Relaxed surfaces of GeS2 (I41/acd)

Miller indices refer to the conventional cell with roughly a = 11.1 Å, c = 18.7 Å. A slab's termination, or an adsorbate's site, needn't be the most stable one. Unless it was free, the lattice is the bulk crystal's, which may come from another functional.

A (112) slab (32 Ge and 64 S atoms), relaxed in r2SCAN+rVV10 with the first 24 atoms held:
96
Lattice="12.235 0 0 0 15.6205 0 0 0 25.8632" pbc="T T F"
Ge 9.112 2.195 12.538
Ge 2.994 13.426 12.538
S 1.204 2.245 12.901
S 7.322 13.375 12.901
S 10.265 0.346 13.013
S 6.936 1.953 12.962
S 4.174 4.251 13.035
S 0.818 5.858 12.962
S 6.936 9.763 12.962
S 10.292 11.369 13.035
S 0.818 13.668 12.962
S 4.148 15.274 13.013
S 9.986 4.039 13.404
S 6.948 6.151 13.352
S 9.959 7.677 13.382
S 3.842 7.944 13.382
S 0.83 9.47 13.352
S 3.868 11.582 13.404
Ge 2.054 4.143 13.672
Ge 8.171 11.478 13.672
Ge 1.745 7.573 14.045
Ge 7.862 8.048 14.045
Ge 4.854 6.1 14.081
Ge 10.972 9.521 14.081
S 11.774 2.1 6.982
S 2.973 3.589 6.96
S 9.09 12.032 6.96
S 5.656 13.52 6.982
S 6.185 5.172 7.149
S 0.067 10.448 7.149
S 9.226 6.624 7.224
S 3.108 8.997 7.224
S 8.676 0.065 7.366
S 5.757 1.592 7.378
S 8.192 4.851 7.424
S 2.075 10.769 7.424
S 11.874 14.029 7.378
S 2.559 15.556 7.366
Ge 0.71 4.082 7.457
Ge 6.827 11.538 7.457
Ge 0.456 0.397 7.989
Ge 3.62 1.78 7.997
Ge 9.738 13.841 7.997
Ge 6.573 15.224 7.989
Ge 5.686 6.012 9.215
Ge 11.803 9.609 9.215
Ge 8.818 7.516 9.274
Ge 2.7 8.104 9.274
S 3.489 6.056 9.518
S 9.607 9.564 9.518
S 0.529 7.642 9.567
S 6.646 7.979 9.567
S 0.624 4.155 9.84
S 6.742 11.466 9.84
Ge 8.418 4.264 9.926
Ge 2.3 11.356 9.926
S 0.266 0.46 10.219
S 3.607 1.991 10.239
S 9.725 13.63 10.239
S 6.383 15.16 10.219
S 9.364 2.328 10.288
S 3.246 13.292 10.288
S 6.306 4.291 10.485
S 0.188 11.329 10.485
S 9.649 5.958 10.616
S 3.531 9.662 10.616
Ge 1.435 2.309 10.657
Ge 7.552 13.312 10.657
Ge 10.091 0.242 15.222
Ge 6.996 1.735 15.192
Ge 0.879 13.886 15.192
Ge 3.974 15.378 15.222
Ge 9.893 3.674 15.633
Ge 3.776 11.946 15.633
S 1.776 3.804 15.832
S 7.893 11.816 15.832
S 1.884 0.117 15.9
S 4.888 1.671 15.9
S 11.006 13.949 15.9
S 8.001 15.504 15.9
S 11.094 1.918 16.285
S 7.741 3.537 16.258
S 4.854 5.847 16.333
S 1.647 7.543 16.278
S 7.764 8.078 16.278
S 10.971 9.773 16.333
S 1.623 12.084 16.258
S 4.976 13.703 16.285
S 10.468 5.524 16.693
S 4.351 10.097 16.693
Ge 2.678 5.576 16.773
Ge 8.795 10.045 16.773
Ge 12.117 6.58 17.951
Ge 6 9.04 17.951
S 1.849 5.435 18.772
S 7.966 10.185 18.772

A (101) slab (32 Ge and 64 S atoms), relaxed in r2SCAN+rVV10:
96
Lattice="11.0454 0 0 -5.5227 10.9177 0 0 0 35.0614" pbc="T T F"
S 7.939 0.529 6.96
Ge 3.719 9.809 7.593
S 2.761 7.878 7.904
S 5.557 2.473 8.38
S 5.385 10.355 8.886
Ge 6.888 0.801 8.954
S 3.108 4.61 9.305
S 0.145 9.945 9.469
Ge 1.697 8.393 9.85
Ge 4.167 2.819 10.093
S 6.165 6.607 10.22
S 2.833 1.042 10.265
S 0.391 6.691 10.378
S 8.292 1.478 10.534
Ge 4.158 10.663 10.764
Ge 1.724 5.014 10.994
S 0.167 3.436 11.222
S 3.154 8.802 11.457
S -2.431 8.663 11.705
Ge 1.421 1.721 11.859
S 5.394 3.201 11.888
Ge 7.18 6.955 12.041
S 0.057 0.053 12.424
S 8.309 5.092 12.635
S 2.722 5.547 12.901
S 0.003 10.567 13.117
Ge 3.813 3.662 13.398
S 5.679 7.494 13.638
Ge -1.401 8.916 13.645
S 2.441 1.967 13.816
S 7.939 1.811 14.08
S -0.154 7.183 14.255
Ge -1.726 5.617 14.528
Ge 1.377 10.898 14.823
S 2.769 9.167 15.004
S -0.408 3.939 15.165
S 5.11 3.955 15.161
S -2.764 9.608 15.268
Ge 6.894 7.864 15.438
Ge 9.332 2.252 15.753
S -0.148 0.69 16.037
S 7.953 6.061 16.218
S 2.42 5.912 16.495
S 5.668 0.337 16.632
Ge 4.158 9.842 16.615
Ge 3.8 4.238 16.935
S 5.537 8.207 17.168
S 2.767 2.321 17.406
S 8.279 2.752 17.656
S -0.014 7.784 17.894
Ge 7.245 0.836 18.126
S 5.377 4.736 18.429
Ge 1.364 6.149 18.447
S 3.103 10.079 18.567
S -2.43 9.93 18.843
S 0.148 4.384 19.024
Ge 1.714 2.821 19.309
Ge -1.371 8.127 19.623
S -2.759 6.383 19.793
S 0.408 1.135 19.896
S 5.936 1.118 19.9
S 2.754 6.824 20.057
Ge 4.146 5.093 20.238
Ge -3.797 10.374 20.534
S 5.677 8.808 20.807
S 3.106 3.262 20.982
S 8.605 3.106 21.245
Ge 6.924 7.075 21.416
S -0.157 8.497 21.423
Ge 7.232 1.412 21.664
S 5.52 5.424 21.945
S 2.8 10.444 22.16
S -2.787 10.899 22.426
S -0.057 5.021 22.638
Ge -1.657 9.036 23.02
S 5.652 1.873 23.174
Ge -1.421 3.352 23.203
S -3.092 7.328 23.357
S 2.369 7.189 23.604
S -0.167 1.638 23.839
Ge 9.322 0.06 24.067
Ge 1.365 5.328 24.298
S 2.754 3.595 24.528
S 5.131 9.3 24.684
S 8.212 4.032 24.796
S -0.642 9.384 24.841
Ge 6.878 2.255 24.968
Ge 3.826 7.598 25.212
S 5.378 6.046 25.592
S 7.937 0.464 25.757
Ge 4.157 4.272 26.108
S 0.138 5.636 26.175
S 5.489 2.601 26.681
S 2.762 8.113 27.158
Ge 1.804 6.182 27.468
S 3.106 4.545 28.101

A (112) slab (32 Ge and 64 S atoms), relaxed in r2SCAN+rVV10:
96
Lattice="12.235 0 0 0 15.6205 0 0 0 24.095" pbc="T T F"
S 11.099 2.308 7.061
S 4.981 13.312 7.061
Ge 6.83 2.139 7.271
Ge 0.713 13.482 7.271
S 4.663 2.017 7.401
S 1.797 4.274 7.372
S 10.686 5.863 7.369
S 4.568 9.757 7.369
S 7.915 11.347 7.372
S 10.781 13.603 7.401
S 7.958 0.294 7.453
S 1.84 15.326 7.453
S 4.611 6.146 7.739
S 10.728 9.475 7.739
S 7.609 7.665 7.765
S 1.492 7.956 7.765
S 7.758 4.001 7.86
S 1.641 11.619 7.86
Ge 11.874 4.038 7.976
Ge 5.756 11.583 7.976
Ge 2.497 6.086 8.42
Ge 11.629 7.557 8.419
Ge 5.512 8.064 8.419
Ge 8.615 9.535 8.42
Ge 7.713 0.195 9.696
Ge 4.618 1.732 9.66
Ge 10.735 13.889 9.66
Ge 1.596 15.426 9.696
Ge 7.472 3.677 10.093
Ge 1.355 11.944 10.093
S 11.711 3.778 10.229
S 5.594 11.843 10.229
S 11.706 0.161 10.268
S 2.496 1.739 10.317
S 8.613 13.882 10.317
S 5.588 15.459 10.268
S 11.437 7.483 10.64
S 5.319 8.138 10.64
S 5.324 3.583 10.662
S 2.514 5.877 10.651
S 8.632 9.743 10.651
S 11.442 12.038 10.662
S 8.651 1.9 10.765
S 8.321 5.573 10.8
S 2.203 10.047 10.8
S 2.534 13.721 10.765
Ge 0.341 5.615 11.066
Ge 6.459 10.005 11.066
Ge 8.04 5.615 13.029
Ge 1.922 10.005 13.029
S 11.965 1.9 13.33
S 0.061 5.573 13.295
S 6.178 10.047 13.295
S 5.847 13.721 13.33
S 3.057 3.583 13.433
S 5.867 5.877 13.444
S 11.984 9.743 13.444
S 9.175 12.038 13.433
S 9.179 7.483 13.455
S 3.062 8.138 13.455
S 8.91 0.161 13.827
S 5.885 1.739 13.778
S 12.003 13.882 13.778
S 2.793 15.459 13.827
S 8.905 3.778 13.866
S 2.787 11.843 13.866
Ge 0.909 3.677 14.002
Ge 7.027 11.944 14.002
Ge 0.668 0.195 14.399
Ge 3.763 1.732 14.435
Ge 9.881 13.889 14.435
Ge 6.785 15.426 14.399
Ge 5.884 6.086 15.675
Ge 8.987 7.557 15.676
Ge 2.869 8.064 15.676
Ge 12.001 9.535 15.675
Ge 8.742 4.038 16.119
Ge 2.625 11.583 16.119
S 0.623 4.001 16.235
S 6.74 11.619 16.235
S 0.772 7.665 16.33
S 6.889 7.956 16.33
S 3.77 6.146 16.356
S 9.888 9.475 16.356
S 0.423 0.294 16.642
S 6.541 15.326 16.642
S 3.718 2.017 16.694
S 6.584 4.274 16.723
S 9.93 5.863 16.726
S 3.813 9.757 16.726
S 0.466 11.347 16.723
S 9.836 13.603 16.694
Ge 1.551 2.139 16.824
Ge 7.668 13.482 16.824
S 9.517 2.308 17.034
S 3.4 13.312 17.034

A (100) slab (32 Ge and 64 S atoms), relaxed in r2SCAN+rVV10:
96
Lattice="11.0454 0 0 0 18.8356 0 0 0 24.9454" pbc="T T F"
S 4.907 9.221 6.873
S 0.616 18.639 6.873
S 3.129 2.32 7.07
S 7.959 7.099 7.108
S 2.393 11.738 7.07
S 8.609 16.517 7.108
S 5.523 4.722 7.326
S 0 14.139 7.326
Ge 1.629 1.036 8.195
Ge 3.894 10.454 8.195
Ge 4.106 3.539 8.603
Ge 9.15 8.108 8.586
Ge 1.417 12.956 8.603
Ge 7.418 17.526 8.586
Ge 6.836 5.855 8.677
Ge 9.732 15.273 8.677
S 0.173 2.402 9.293
S 10.894 7.09 9.341
S 5.349 11.819 9.293
S 5.674 16.508 9.341
S 8.29 0.28 9.748
S 8.265 4.459 9.67
S 2.802 4.998 9.68
S 2.78 9.186 9.741
S 8.278 9.698 9.748
S 8.303 13.876 9.67
S 2.721 14.416 9.68
S 2.743 18.604 9.741
S 5.371 2.375 10.027
S 5.643 7.121 10.044
S 0.152 11.793 10.027
S 10.925 16.538 10.044
Ge 1.391 3.576 10.673
Ge 4.132 12.994 10.673
Ge 9.64 5.811 10.773
Ge 6.928 15.229 10.773
Ge 3.785 1.176 11.053
Ge 1.738 10.594 11.053
Ge 7.179 8.265 11.165
Ge 9.389 17.683 11.165
S 0.053 4.761 12.034
S 5.469 14.179 12.034
S 2.446 2.449 12.292
S 8.638 7.064 12.322
S 3.077 11.867 12.292
S 7.93 16.482 12.322
S 5.131 0.094 12.489
S 10.654 0.094 12.456
S 0.392 9.512 12.489
S 5.914 9.512 12.456
S 3.115 7.064 12.623
S 2.408 16.482 12.623
S 7.968 2.449 12.653
S 8.6 11.867 12.653
S 5.576 4.761 12.911
S 10.992 14.179 12.911
Ge 1.657 8.265 13.78
Ge 3.866 17.683 13.78
Ge 9.307 1.176 13.892
Ge 7.261 10.594 13.892
Ge 4.117 5.811 14.172
Ge 1.405 15.229 14.172
Ge 6.914 3.576 14.273
Ge 9.654 12.994 14.273
S 10.894 2.375 14.918
S 0.121 7.121 14.902
S 5.674 11.793 14.918
S 5.402 16.538 14.902
S 2.767 0.28 15.197
S 8.303 9.186 15.204
S 2.756 9.698 15.197
S 8.266 18.604 15.204
S 2.742 4.459 15.276
S 8.325 4.998 15.266
S 2.781 13.876 15.276
S 8.243 14.416 15.266
S 5.372 7.09 15.605
S 0.151 16.508 15.605
S 5.696 2.402 15.652
S 10.872 11.819 15.652
Ge 9.629 3.539 16.342
Ge 1.314 5.855 16.269
Ge 6.94 12.956 16.342
Ge 4.209 15.273 16.269
Ge 3.627 8.108 16.359
Ge 1.895 17.526 16.359
Ge 7.152 1.036 16.75
Ge 9.417 10.454 16.75
S 0 4.722 17.62
S 5.523 14.139 17.62
S 2.436 7.099 17.837
S 3.087 16.517 17.837
S 8.652 2.32 17.876
S 7.916 11.738 17.876
S 10.43 9.221 18.072
S 6.138 18.639 18.072

A (301) slab (48 Ge and 96 S atoms), relaxed in r2SCAN+rVV10 with the first 94 atoms held:
144
Lattice="11.0454 0 0 -5.5227 28.7881 0 0 0 29.5579" pbc="T T F"
S 5.523 4.012 11.271
Ge 9.326 0.331 11.533
S 3.101 6.357 11.46
S 5.372 20.715 11.646
S -2.761 22.854 11.718
S 0.414 8.713 11.768
S 2.761 23.361 11.817
S -0.15 25.5 11.89
Ge -1.72 17.095 12.003
S 3.101 11.069 12.075
Ge 6.9 2.637 12.332
S 5.523 13.414 12.264
S 8.623 11.012 12.37
Ge 3.803 19.345 12.442
Ge 1.377 21.783 12.57
S 5.673 25.37 12.556
S 2.761 27.475 12.621
S -2.761 27.982 12.721
S -0.15 1.3 12.787
Ge 4.145 4.887 12.772
Ge 1.72 7.324 12.9
S 7.945 15.657 12.972
Ge -1.377 24.032 13.01
S 0 13.255 13.078
Ge 7.242 9.574 13.339
S 2.422 15.6 13.267
S 5.673 1.169 13.452
S 2.761 3.308 13.525
S 8.284 3.815 13.624
S -0.414 17.956 13.574
S 5.108 17.956 13.574
S 0.15 5.955 13.696
Ge -3.803 26.338 13.809
S 2.422 20.312 13.882
Ge -1.377 11.88 14.139
S 0 22.657 14.071
S -3.101 20.255 14.177
Ge 1.72 28.588 14.249
Ge 9.668 2.237 14.377
S 5.372 5.824 14.362
S 8.284 7.93 14.428
S 2.761 8.437 14.527
S 5.673 10.542 14.593
Ge 1.377 14.129 14.579
Ge 3.803 16.567 14.706
Ge 1.377 4.487 14.817
S -2.422 24.9 14.779
S 5.523 22.498 14.884
Ge -1.72 18.817 15.146
S 3.101 24.843 15.074
S -0.15 10.412 15.259
S 2.761 12.551 15.332
S 8.284 13.058 15.431
S -5.108 27.199 15.381
S 0.414 27.199 15.381
S 5.372 15.197 15.503
Ge 3.803 6.793 15.616
S 8.623 0.767 15.689
S 0 3.112 15.878
Ge 6.9 21.123 15.946
S 3.101 0.709 15.984
Ge -1.72 9.043 16.056
Ge 6.9 11.48 16.184
S 0.15 15.067 16.169
S -2.761 17.173 16.235
S 2.761 17.68 16.334
S -0.15 19.785 16.4
Ge 4.145 23.372 16.385
Ge 1.72 25.81 16.513
S 2.422 5.355 16.585
Ge 4.145 13.73 16.623
S 5.523 2.953 16.691
S 7.945 5.297 16.88
Ge -3.803 28.059 16.953
S 5.673 19.655 17.066
S 2.761 21.794 17.138
S -0.414 7.654 17.188
S 5.108 7.654 17.188
S -2.761 22.301 17.237
S 0.15 24.44 17.31
Ge 1.72 16.036 17.423
S 7.945 10.01 17.495
S 5.523 12.355 17.685
Ge 4.145 1.578 17.752
Ge 7.242 18.286 17.863
Ge -1.377 20.723 17.99
S 5.372 24.31 17.976
S -2.761 26.416 18.042
S 2.761 26.923 18.141
S 0.15 0.24 18.207
Ge 6.9 3.827 18.192
Ge 9.326 6.265 18.32
S 3.101 14.598 18.392
Ge 1.377 22.973 18.43
S 2.369 12.07 6.941
S -0.053 14.344 7.637
S -2.442 16.738 7.844
Ge 3.651 10.763 8.105
S 6.116 19.235 8.139
Ge 1.292 12.986 8.732
S 3.09 21.335 8.744
S 2.746 9.005 9.007
S 5.332 11.669 9.143
Ge -1.453 15.267 9.133
Ge 7.139 17.784 9.233
S 5.543 23.59 9.462
S -3.086 25.952 9.662
S 0.111 11.451 9.807
S 8.293 13.638 9.927
S 2.708 14.149 9.987
S 5.667 16.248 10.033
Ge 1.893 20.043 9.965
S -0.565 28.445 9.961
S 7.996 1.805 10.559
Ge 4.205 22.235 10.56
Ge 1.677 10.134 10.676
S -0.16 16.132 10.722
Ge 4.095 12.613 10.807
S 2.742 18.227 10.763
S 0.124 20.844 10.908
S -2.772 18.726 10.951
Ge -4.085 24.493 10.958
Ge -1.615 26.992 11.049
Ge 6.884 14.842 11.186
S 5.407 0.059 18.925
S 8.32 2.243 18.896
S 0.646 17.027 18.975
S 2.807 2.721 19.117
S -0.143 4.867 19.088
S -2.459 19.259 19.315
Ge 3.871 25.337 19.314
S -0.009 21.597 19.496
Ge -1.891 27.77 19.487
Ge 1.326 1.213 19.798
S 5.682 4.729 19.778
S 8.3 7.37 19.921
Ge 9.632 3.459 20.244
S 2.394 23.86 20.178
S 4.885 26.267 20.905
Ge 7.181 5.802 21.089
S -3.096 28.444 21.122
S -0.017 2.05 21.314
S 8.617 4.301 21.991
S 6.122 6.716 22.662

A (301) slab (48 Ge and 96 S atoms), relaxed in r2SCAN+rVV10 with the first 94 atoms held:
144
Lattice="11.0454 0 0 -5.5227 28.7881 0 0 0 29.5579" pbc="T T F"
S 5.523 4.012 11.271
Ge 9.326 0.331 11.533
S 3.101 6.357 11.46
S 5.372 20.715 11.646
S -2.761 22.854 11.718
S 0.414 8.713 11.768
S 2.761 23.361 11.817
S -0.15 25.5 11.89
Ge -1.72 17.095 12.003
S 3.101 11.069 12.075
Ge 6.9 2.637 12.332
S 5.523 13.414 12.264
S 8.623 11.012 12.37
Ge 3.803 19.345 12.442
Ge 1.377 21.783 12.57
S 5.673 25.37 12.556
S 2.761 27.475 12.621
S -2.761 27.982 12.721
S -0.15 1.3 12.787
Ge 4.145 4.887 12.772
Ge 1.72 7.324 12.9
S 7.945 15.657 12.972
Ge -1.377 24.032 13.01
S 0 13.255 13.078
Ge 7.242 9.574 13.339
S 2.422 15.6 13.267
S 5.673 1.169 13.452
S 2.761 3.308 13.525
S 8.284 3.815 13.624
S -0.414 17.956 13.574
S 5.108 17.956 13.574
S 0.15 5.955 13.696
Ge -3.803 26.338 13.809
S 2.422 20.312 13.882
Ge -1.377 11.88 14.139
S 0 22.657 14.071
S -3.101 20.255 14.177
Ge 1.72 28.588 14.249
Ge 9.668 2.237 14.377
S 5.372 5.824 14.362
S 8.284 7.93 14.428
S 2.761 8.437 14.527
S 5.673 10.542 14.593
Ge 1.377 14.129 14.579
Ge 3.803 16.567 14.706
Ge 1.377 4.487 14.817
S -2.422 24.9 14.779
S 5.523 22.498 14.884
Ge -1.72 18.817 15.146
S 3.101 24.843 15.074
S -0.15 10.412 15.259
S 2.761 12.551 15.332
S 8.284 13.058 15.431
S -5.108 27.199 15.381
S 0.414 27.199 15.381
S 5.372 15.197 15.503
Ge 3.803 6.793 15.616
S 8.623 0.767 15.689
S 0 3.112 15.878
Ge 6.9 21.123 15.946
S 3.101 0.709 15.984
Ge -1.72 9.043 16.056
Ge 6.9 11.48 16.184
S 0.15 15.067 16.169
S -2.761 17.173 16.235
S 2.761 17.68 16.334
S -0.15 19.785 16.4
Ge 4.145 23.372 16.385
Ge 1.72 25.81 16.513
S 2.422 5.355 16.585
Ge 4.145 13.73 16.623
S 5.523 2.953 16.691
S 7.945 5.297 16.88
Ge -3.803 28.059 16.953
S 5.673 19.655 17.066
S 2.761 21.794 17.138
S -0.414 7.654 17.188
S 5.108 7.654 17.188
S -2.761 22.301 17.237
S 0.15 24.44 17.31
Ge 1.72 16.036 17.423
S 7.945 10.01 17.495
S 5.523 12.355 17.685
Ge 4.145 1.578 17.752
Ge 7.242 18.286 17.863
Ge -1.377 20.723 17.99
S 5.372 24.31 17.976
S -2.761 26.416 18.042
S 2.761 26.923 18.141
S 0.15 0.24 18.207
Ge 6.9 3.827 18.192
Ge 9.326 6.265 18.32
S 3.101 14.598 18.392
Ge 1.377 22.973 18.43
S 2.38 12.067 6.943
S -0.04 14.341 7.643
S -2.429 16.737 7.852
Ge 3.702 10.713 8.041
S 6.12 19.241 8.161
Ge 1.314 12.969 8.723
S 3.082 21.336 8.746
S 2.745 8.996 9.011
Ge -1.437 15.256 9.136
S 5.342 11.652 9.152
Ge 7.152 17.768 9.239
S 5.541 23.587 9.462
S -3.09 25.947 9.661
S 0.12 11.452 9.81
S 8.299 13.636 9.927
S 2.717 14.138 9.991
S 5.672 16.247 10.034
Ge 1.89 20.039 9.968
S -0.582 28.443 9.954
S 7.979 1.792 10.556
Ge 4.202 22.232 10.56
Ge 1.691 10.125 10.662
S -0.155 16.136 10.728
Ge 4.107 12.594 10.793
S 2.743 18.225 10.763
S 0.122 20.84 10.912
S -2.774 18.73 10.955
Ge -4.088 24.489 10.958
Ge -1.624 26.983 11.051
Ge 6.886 14.831 11.187
S 5.409 0.058 18.922
S 8.318 2.241 18.897
S 0.653 17.033 18.983
S 2.807 2.721 19.118
S -0.144 4.866 19.089
S -2.449 19.256 19.314
Ge 3.868 25.334 19.311
S -0.008 21.597 19.495
Ge -1.889 27.771 19.485
Ge 1.327 1.213 19.797
S 5.683 4.724 19.782
S 8.299 7.37 19.922
Ge 9.633 3.457 20.243
S 2.394 23.861 20.178
S 4.898 26.282 20.887
Ge 7.185 5.799 21.088
S -3.089 28.448 21.123
S -0.017 2.047 21.314
S 8.618 4.3 21.992
S 6.136 6.72 22.668
